Relaxed crystal structures

CaHf4Se8 (R-3m), relaxed in r2SCAN:
{"group": "R-3m", "cell": {"a": 7.511, "c": 20.787}, "sites": [["Ca", "3a", 0, 0, 0], ["Hf", "3b", 0, 0, 0.5], ["Hf", "9d", 0.5, 0, 0.5], ["Se", "6c", 0, 0, 0.2419], ["Se", "18h", 0.1641, 0.8359, 0.5767]]}

KHf4Se8 (R-3m), relaxed in r2SCAN:
{"group": "R-3m", "cell": {"a": 7.526, "c": 24.6}, "sites": [["K", "3a", 0, 0, 0], ["Hf", "3b", 0, 0, 0.5], ["Hf", "9d", 0.5, 0, 0.5], ["Se", "6c", 0, 0, 0.2303], ["Se", "18h", 0.1657, 0.8343, 0.5639]]}

Hf2Te3 (R-3), relaxed in r2SCAN:
{"group": "R-3", "cell": {"a": 7.014, "c": 19.785}, "sites": [["Hf", "3a", 0, 0, 0], ["Hf", "3b", 0, 0, 0.5], ["Hf", "6c", 0, 0, 0.1606], ["Te", "18f", 0.0017, 0.3467, 0.9206]]}

KHf3Te6 (P-3m1), relaxed in r2SCAN:
{"group": "P-3m1", "cell": {"a": 4.05, "c": 22.401}, "sites": [["K", "1a", 0, 0, 0], ["Hf", "1b", 0, 0, 0.5], ["Hf", "2c", 0, 0, 0.1932], ["Te", "2d", "1/3", "2/3", 0.1138], ["Te", "2d", "1/3", "2/3", 0.4233], ["Te", "2d", "1/3", "2/3", 0.732]]}

KHf3Te6 (C2/m), relaxed in r2SCAN:
{"group": "C2/m", "cell": {"a": 6.966, "b": 12.065, "c": 9.105, "beta": 104.94}, "sites": [["K", "2c", 0, 0, 0.5], ["Hf", "2b", 0, 0.5, 0], ["Hf", "4g", 0, 0.1653, 0], ["Te", "4i", 0.236, 0, 0.1979], ["Te", "8j", 0.2316, 0.332, 0.1966]]}

LiHf4Te8 (C2/m), relaxed in r2SCAN:
{"group": "C2/m", "cell": {"a": 13.877, "b": 8.003, "c": 9.896, "beta": 134.33}, "sites": [["Li", "2a", 0, 0, 0], ["Hf", "4h", 0, 0.2562, 0.5], ["Hf", "4i", 0.2531, 0, 0.502], ["Te", "4i", 0.0375, 0, 0.7412], ["Te", "4i", 0.4588, 0, 0.2499], ["Te", "8j", 0.2108, 0.2516, 0.2528]]}
